Relaxed structures from a DFT study of interstitial H near the interface of SiO2 on the polar faces of 4H-SiC (model 3)

They can include metastable forms and reference structures, such as a clean host or a free molecule. Learned potentials proposed many of the starting structures, and made any amorphous part.

A periodic cell (C182H17O124Si238, charge -1), relaxed in HSE06:
561
Lattice="10.6704 11.089 0 -11.524 11.089 0 -0.2774 0.1456 26.3739" pbc="T T T"
C 4.117 4.498 0.604
C 3.268 7.491 0.589
C 3.683 15.583 0.618
C 2.843 18.571 0.595
C 1.952 2.184 0.748
C -0.977 3.014 0.729
C 1.148 5.223 0.746
C -5.592 9.643 0.689
C 5.504 9.654 0.68
C -3.494 11.875 0.678
C 7.601 11.881 0.676
C -6.499 12.614 0.703
C 4.595 12.618 0.713
C -1.4 14.102 0.743
C -4.391 14.855 0.678
C 6.697 14.855 0.689
C 0.034 0.055 0.755
C -1.805 5.97 0.799
C -4.791 6.709 0.774
C 6.309 6.714 0.762
C 0.33 8.174 0.802
C -2.587 8.98 0.822
C 8.508 8.98 0.824
C -8.689 10.412 0.838
C 2.406 10.413 0.841
C -0.393 11.143 0.759
C 1.524 13.273 0.762
C 0.72 16.31 0.758
C -2.233 17.058 0.803
C -0.097 19.262 0.802
Si -7.814 13.842 1.241
Si 0.718 3.499 1.335
Si -2.255 4.244 1.329
Si 2.86 5.743 1.27
Si -6.091 7.941 1.314
Si 5.008 7.948 1.3
Si -6.915 10.887 1.292
Si 4.181 10.887 1.293
Si -1.757 12.354 1.288
Si 9.34 12.356 1.283
Si -4.79 13.115 1.312
Si 6.304 13.117 1.321
Si 3.28 13.84 1.253
Si -2.682 15.333 1.335
Si -5.679 16.074 1.308
Si 5.412 16.072 1.316
Si 2.431 16.83 1.278
Si -0.108 6.457 1.38
Si -3.073 7.205 1.358
Si 2.025 8.66 1.386
Si -0.871 9.446 1.42
Si -3.924 10.182 1.377
Si 7.171 10.185 1.372
Si 0.293 14.587 1.353
Si -0.538 17.546 1.381
Si -3.501 18.294 1.361
Si 1.598 19.75 1.382
Si -1.299 20.537 1.419
Si -9.9 11.638 1.629
Si 1.194 11.634 1.634
C 0.734 3.497 3.217
C -2.25 4.237 3.219
C 2.881 5.732 3.172
C -3.084 7.216 3.239
C -6.093 7.942 3.206
C 5.006 7.95 3.186
C -3.933 10.161 3.245
C 7.162 10.165 3.242
C -6.933 10.89 3.203
C 4.164 10.89 3.203
C -1.797 12.363 3.207
C 9.297 12.365 3.203
C -4.795 13.106 3.19
C 6.296 13.111 3.205
C -7.806 13.852 3.159
C 3.29 13.851 3.175
C 0.315 14.588 3.24
C -2.676 15.327 3.224
C -5.669 16.07 3.189
C 5.425 16.07 3.202
C 2.452 16.821 3.186
C -3.513 18.305 3.239
C -0.099 6.459 3.259
C 2.037 8.665 3.267
C -0.922 9.425 3.292
C -0.53 17.549 3.26
C 1.61 19.757 3.266
C -1.35 20.516 3.291
C -9.912 11.635 3.417
C 1.184 11.631 3.421
Si 2.445 4 3.821
Si -3.526 5.475 3.842
Si 4.582 6.225 3.825
Si -5.226 11.389 3.85
Si -3.09 13.598 3.841
Si 8.009 13.599 3.84
Si -6.086 14.341 3.814
Si 5.005 14.345 3.825
Si 2.026 15.092 3.836
Si 4.151 17.306 3.838
Si 0.307 1.796 3.908
Si -0.536 4.735 3.863
Si 1.613 6.939 3.889
Si -1.372 7.694 3.887
Si -4.378 8.432 3.854
Si 6.717 8.433 3.851
Si -7.359 9.174 3.868
Si 3.74 9.169 3.865
Si -2.22 10.652 3.879
Si 8.875 10.654 3.876
Si 5.87 11.387 3.851
Si -8.181 12.147 3.902
Si 2.914 12.137 3.893
Si -0.12 12.882 3.914
Si -0.967 15.826 3.869
Si -3.96 16.563 3.855
Si 1.178 18.036 3.877
Si -1.805 18.786 3.887
Si 0.767 9.882 3.954
Si 0.338 20.979 3.951
C 2.415 3.988 5.694
C -3.525 5.475 5.735
C 4.595 6.259 5.693
C -4.378 8.425 5.745
C 6.722 8.434 5.742
C -5.222 11.377 5.741
C 5.871 11.385 5.742
C -3.083 13.598 5.736
C 8.006 13.601 5.736
C -6.055 14.317 5.686
C 5.012 14.346 5.722
C 2.032 15.092 5.736
C -3.966 16.56 5.742
C 4.155 17.307 5.732
C 0.312 1.785 5.785
C -0.536 4.74 5.754
C 1.625 6.936 5.772
C -1.377 7.693 5.773
C -7.36 9.177 5.759
C 3.737 9.181 5.757
C 0.761 9.898 5.823
C -2.229 10.646 5.768
C 8.866 10.649 5.765
C 2.9 12.137 5.775
C -8.191 12.155 5.78
C -0.107 12.876 5.79
C -0.957 15.829 5.758
C 1.181 18.042 5.766
C -1.809 18.785 5.773
C 0.333 20.994 5.821
Si -4.8 13.108 6.343
Si 6.295 13.111 6.349
Si 5.435 16.074 6.349
Si 0.751 3.513 6.377
Si -2.236 4.244 6.356
Si 2.942 5.665 6.401
Si -0.082 6.462 6.387
Si -3.089 7.199 6.367
Si -6.086 7.939 6.371
Si 5.013 7.941 6.364
Si 2.043 8.654 6.409
Si -0.953 9.412 6.413
Si -3.943 10.147 6.37
Si 7.156 10.148 6.37
Si -6.933 10.908 6.382
Si 4.169 10.894 6.383
Si 1.183 11.639 6.406
Si -9.904 11.653 6.402
Si -1.812 12.374 6.384
Si 9.285 12.372 6.383
Si -7.769 13.938 6.395
Si 3.311 13.864 6.37
Si 0.326 14.604 6.386
Si -2.675 15.337 6.355
Si -5.728 16.054 6.375
Si 2.457 16.812 6.376
Si -0.527 17.555 6.389
Si -3.527 18.279 6.365
Si 1.613 19.762 6.41
Si -1.382 20.505 6.412
H 4.157 4.494 6.996
C -2.228 4.248 8.236
C -3.087 7.203 8.249
C -4.804 13.108 8.23
C 6.293 13.108 8.23
C 3.306 13.862 8.25
C -2.645 15.334 8.238
C 5.434 16.073 8.234
C -3.506 18.298 8.249
C 0.761 3.514 8.271
C 2.851 5.755 8.296
C -0.098 6.476 8.278
C -6.089 7.931 8.259
C 5.009 7.933 8.258
C 2.034 8.682 8.299
C -0.953 9.419 8.303
C -3.94 10.138 8.257
C 7.156 10.141 8.256
C -6.932 10.884 8.265
C 4.162 10.893 8.264
C -9.925 11.639 8.298
C 1.178 11.646 8.298
C -1.807 12.368 8.258
C 9.288 12.369 8.257
C -7.803 13.817 8.281
C 0.337 14.603 8.274
C -5.616 16.088 8.265
C 2.455 16.814 8.265
C -0.517 17.565 8.278
C 1.608 19.764 8.299
C -1.38 20.509 8.301
Si -3.941 3.752 8.83
Si 4.153 4.489 8.807
Si -4.36 14.845 8.836
Si 2.038 2.275 8.922
Si -0.948 3.004 8.869
Si 1.175 5.245 8.915
Si -1.799 5.98 8.875
Si -4.79 6.712 8.863
Si 6.317 6.714 8.869
Si 3.3 7.443 8.926
Si 0.331 8.194 8.941
Si -2.654 8.915 8.916
Si -5.653 9.655 8.88
Si 5.444 9.654 8.879
Si -8.64 10.404 8.913
Si 2.456 10.403 8.913
Si -0.535 11.146 8.928
Si 10.562 11.146 8.926
Si -3.518 11.872 8.857
Si 7.582 11.87 8.857
Si -6.524 12.617 8.874
Si 4.576 12.625 8.867
Si 1.614 13.372 8.916
Si -1.376 14.092 8.87
Si 3.725 15.578 8.884
Si 0.753 16.329 8.909
Si -2.226 17.068 8.875
Si 2.879 18.528 8.919
Si -0.098 19.286 8.942
Si -3.079 20.004 8.915
C -0.951 2.992 10.748
C -3.936 3.755 10.692
C -4.78 6.715 10.739
C -3.52 11.856 10.729
C 7.575 11.858 10.728
C 4.566 12.625 10.75
C -1.374 14.081 10.749
C -4.359 14.839 10.699
C -5.206 17.81 10.746
C -0.116 0.066 10.838
C 4.142 4.489 10.755
C 1.17 5.241 10.815
C -1.78 5.984 10.76
C 3.299 7.439 10.835
C -2.642 8.904 10.83
C -5.655 9.648 10.766
C 5.442 9.652 10.765
C -8.643 10.407 10.809
C 2.454 10.408 10.808
C -0.541 11.155 10.838
C -6.527 12.62 10.757
C -9.485 13.377 10.83
C 1.618 13.379 10.824
C 3.716 15.579 10.776
C 0.748 16.332 10.808
C -2.206 17.073 10.761
C 2.871 18.523 10.829
C -3.068 19.994 10.829
C 0.337 8.21 10.863
C -0.091 19.301 10.862
Si -2.216 4.248 11.299
Si -5.224 4.986 11.294
Si -4.802 13.109 11.275
Si 6.294 13.11 11.27
Si -2.645 15.335 11.3
Si -5.661 16.072 11.282
Si 0.737 3.517 11.407
Si -3.074 7.158 11.427
Si -6.075 7.919 11.382
Si 5.023 7.92 11.384
Si -3.943 10.138 11.378
Si 7.154 10.138 11.377
Si -6.925 10.893 11.386
Si 4.171 10.892 11.383
Si 1.179 11.65 11.431
Si -9.919 11.652 11.433
Si -1.859 12.383 11.419
Si 9.239 12.383 11.418
Si -7.762 13.878 11.449
Si 0.311 14.607 11.403
Si -3.503 18.248 11.428
Si 2.877 5.696 11.456
Si -0.087 6.478 11.458
Si -9.048 8.7 11.487
Si 2.051 8.698 11.488
Si -0.947 9.438 11.508
Si 3.334 13.869 11.461
Si 2.443 16.793 11.469
Si -0.515 17.569 11.456
Si -1.376 20.529 11.508
C -2.188 4.26 13.121
C -5.242 4.992 13.108
C -4.807 13.088 13.085
C 6.289 13.089 13.079
C -2.614 15.349 13.123
C -5.668 16.081 13.103
C 0.707 3.525 13.288
C -6.069 7.884 13.256
C 5.029 7.886 13.258
C -3.956 10.112 13.253
C 7.141 10.113 13.251
C -6.905 10.886 13.271
C 4.191 10.888 13.267
C -9.918 11.684 13.317
C 1.18 11.685 13.315
C -1.914 12.396 13.346
C 9.182 12.396 13.345
C 0.282 14.614 13.284
C 2.864 5.682 13.427
C -0.063 6.495 13.378
C -3.07 7.109 13.352
C -9.015 8.728 13.425
C 2.082 8.73 13.425
C -7.728 13.877 13.441
C 3.37 13.877 13.441
C 2.437 16.771 13.429
C -0.488 17.584 13.376
C -3.495 18.199 13.354
C -0.942 9.466 13.469
C -1.369 20.555 13.47
Si 0.238 1.803 13.831
Si -2.816 2.661 13.841
Si 4.632 6.141 13.846
Si -4.355 8.355 13.828
Si 6.742 8.354 13.829
Si -5.198 11.427 13.763
Si 5.898 11.426 13.758
Si -0.189 12.892 13.829
Si -3.243 13.751 13.845
Si -0.583 4.768 13.88
Si -3.561 5.269 13.862
Si -8.163 12.121 13.907
Si 2.934 12.119 13.907
Si -5.876 14.397 13.868
Si 5.223 14.395 13.871
Si -1.011 15.858 13.877
Si -3.99 16.358 13.859
Si 4.206 17.231 13.851
Si 2.39 3.92 14.027
Si 1.651 7.001 14.025
Si -1.383 7.689 14.003
Si -7.239 9.166 13.954
Si 3.858 9.165 13.953
Si -2.319 10.666 13.985
Si 8.777 10.667 13.985
Si 1.962 15.008 14.028
Si 1.223 18.092 14.028
Si -1.81 18.778 14.003
Si -10.291 10.001 14.059
Si 0.808 10.001 14.058
C -3.935 3.735 15.084
C -4.363 14.827 15.085
O 0.088 1.875 15.444
O -5.069 11.645 15.38
O 6.024 11.649 15.374
O -0.336 12.965 15.442
O -0.889 4.844 15.514
O -6.243 5.935 15.463
O 4.856 5.941 15.459
H -1.406 7.662 15.485
O -4.385 8.25 15.453
O 6.714 8.256 15.454
O -8.104 11.936 15.532
O 2.994 11.94 15.531
O -1.309 15.933 15.511
H -1.826 18.749 15.485
O -6.862 9.139 15.586
O 4.234 9.145 15.585
O -2.635 10.678 15.621
O 8.458 10.683 15.62
O 2.048 3.642 15.662
O 1.766 7.204 15.666
O -10.086 10.252 15.706
O 1.013 10.256 15.705
O 1.622 14.732 15.662
O 1.341 18.29 15.668
H -3.931 3.728 16.168
H -4.362 14.824 16.169
Si -3.982 11.097 16.439
Si 7.11 11.102 16.435
Si 1.013 2.657 16.503
Si -5.538 8.739 16.474
Si 5.557 8.743 16.474
Si 0.586 13.746 16.503
Si -9.131 11.267 16.582
Si 1.969 11.268 16.582
Si -0.578 4.893 17.096
Si 4.713 6.048 17.052
Si -1.005 15.982 17.093
Si 4.288 17.133 17.056
Si 1.866 6.767 17.218
Si 1.439 17.854 17.221
O -4.789 9.942 17.262
O 6.304 9.949 17.261
O -9.823 12.546 17.322
O 1.276 12.548 17.323
O 0.007 3.439 17.5
O 0.596 5.879 17.5
O 3.181 5.889 17.477
O -5.871 7.525 17.488
O 5.225 7.529 17.488
O -3.604 12.273 17.461
O 7.477 12.285 17.451
O -0.421 14.528 17.499
O 0.169 16.966 17.501
O 2.755 16.975 17.48
O -8.386 10.544 17.808
O 2.718 10.548 17.806
O -6.021 15.945 17.78
O 5.079 15.943 17.786
O -1.759 5.497 18.031
O -2.191 16.591 18.021
O 1.831 7.858 18.412
O 1.403 18.944 18.416
Si -3.915 12.749 18.949
Si 7.179 12.746 18.946
O -4.487 14.257 18.982
O 6.62 14.26 18.997
Si -5.793 15.186 19.183
Si 5.312 15.189 19.193
Si -1.465 6.283 19.445
O -0.574 7.655 19.427
Si -8.518 10.541 19.419
Si 2.591 10.539 19.417
Si -1.892 17.366 19.441
O -1.005 18.74 19.431
O -7.049 14.261 19.617
O 4.057 14.267 19.632
Si 0.924 8.225 19.715
O -4.987 11.769 19.68
O 6.101 11.772 19.675
Si 0.494 19.31 19.718
O -9.935 9.831 19.835
O 1.171 9.835 19.833
O -2.526 12.694 19.779
O 8.574 12.66 19.764
O -7.265 9.629 19.915
O 3.843 9.623 19.909
O -2.916 6.714 19.985
O -3.341 17.781 20
O -8.463 12.036 20.057
O 2.65 12.033 20.058
O -5.087 5.223 20.319
O -5.524 16.302 20.315
O -0.697 5.197 20.384
O -1.109 16.269 20.357
O -5.223 7.874 20.497
O 5.882 7.862 20.515
Si -4.314 6.567 20.767
Si -7.675 13.275 20.75
Si 3.43 13.273 20.759
Si -4.743 17.636 20.777
Si -6.318 8.941 21.029
Si 4.785 8.936 21.03
O 1.373 7.633 21.165
O 0.946 18.718 21.169
Si -5.242 11.694 21.288
Si 5.859 11.691 21.286
Si 8.642 12.742 21.37
Si -2.47 12.781 21.385
O -5.508 10.163 21.736
O 5.595 10.161 21.733
O -6.498 12.631 21.657
O 4.608 12.631 21.667
O -8.591 14.155 21.741
O -1.627 3.139 21.794
Si -0.736 4.475 21.826
O 2.509 14.145 21.752
O -2.099 14.277 21.817
Si -1.162 15.584 21.816
O -7.277 8.135 22.038
O 3.819 8.144 22.041
O 9.69 11.695 21.998
O -1.406 11.751 22.014
O -3.923 12.336 21.971
O 7.184 12.325 21.962
O 2.802 5.713 22.094
O 2.372 16.791 22.094
O -3.972 6.397 22.342
Si 2.478 7.289 22.299
Si 2.053 18.368 22.299
O 0.711 4.156 22.436
O 0.277 15.229 22.425
O -4.405 17.443 22.352
Si 2.311 4.265 22.62
Si 1.875 15.345 22.622
O -1.483 5.477 22.823
O -1.869 16.648 22.783
O 8.779 9.596 23.278
O -2.348 9.652 23.28
Si -2.859 5.998 23.432
Si -3.27 17.06 23.426
Si 9.505 11.033 23.454
Si -1.599 11.076 23.463
O 2.026 7.614 23.856
O 1.61 18.683 23.861
O -11.223 11.04 24.125
O -0.13 11.053 24.13
O 2.723 4.192 24.198
O 2.269 15.277 24.205
O -2.402 7.286 24.271
O -2.899 18.337 24.319
Si -3.02 8.74 24.435
Si -3.462 19.816 24.439
O -3.418 4.975 24.518
O -4.623 8.606 24.549
O 6.455 8.659 24.523
O -2.506 11.937 24.473
O 8.583 11.882 24.459
O -3.736 15.952 24.473
O -6.237 15.249 24.612
O 4.821 15.159 24.636
O -7.114 9.086 24.696
O 3.964 9.119 24.693
O -5.127 11.08 24.679
O 5.934 11.138 24.683
O -4.43 13.498 24.68
O 6.772 13.547 24.671
O 4.069 6.414 24.763
O 3.652 17.471 24.771
Si 3.918 4.832 25.115
Si -7.917 7.716 25.062
Si 3.169 7.742 25.058
Si 3.476 15.891 25.124
Si -5.699 9.657 25.214
Si 5.381 9.698 25.203
Si -3.941 12.075 25.206
Si 7.162 12.091 25.199
Si -4.768 14.959 25.203
Si 6.313 14.969 25.215
Si -10.703 11.485 25.579
Si 0.392 11.489 25.585
O 1.362 1.965 25.722
O 0.936 13.058 25.735
O -2.539 9.413 25.812
O 8.554 9.4 25.812
O -9.356 10.553 25.804
O 1.738 10.556 25.807
H -1.23 3.179 26.005
H 0.813 5.368 26.023
H 6.056 6.863 26.041
H -6.77 12.738 25.979
H 4.322 12.748 25.989
H -1.642 14.272 26.02
H 0.388 16.448 26.035
H -2.05 6.136 26.084
H -5.049 6.854 26.054
H 0.051 8.331 26.08
H -2.48 17.221 26.088
H -0.377 19.419 26.08
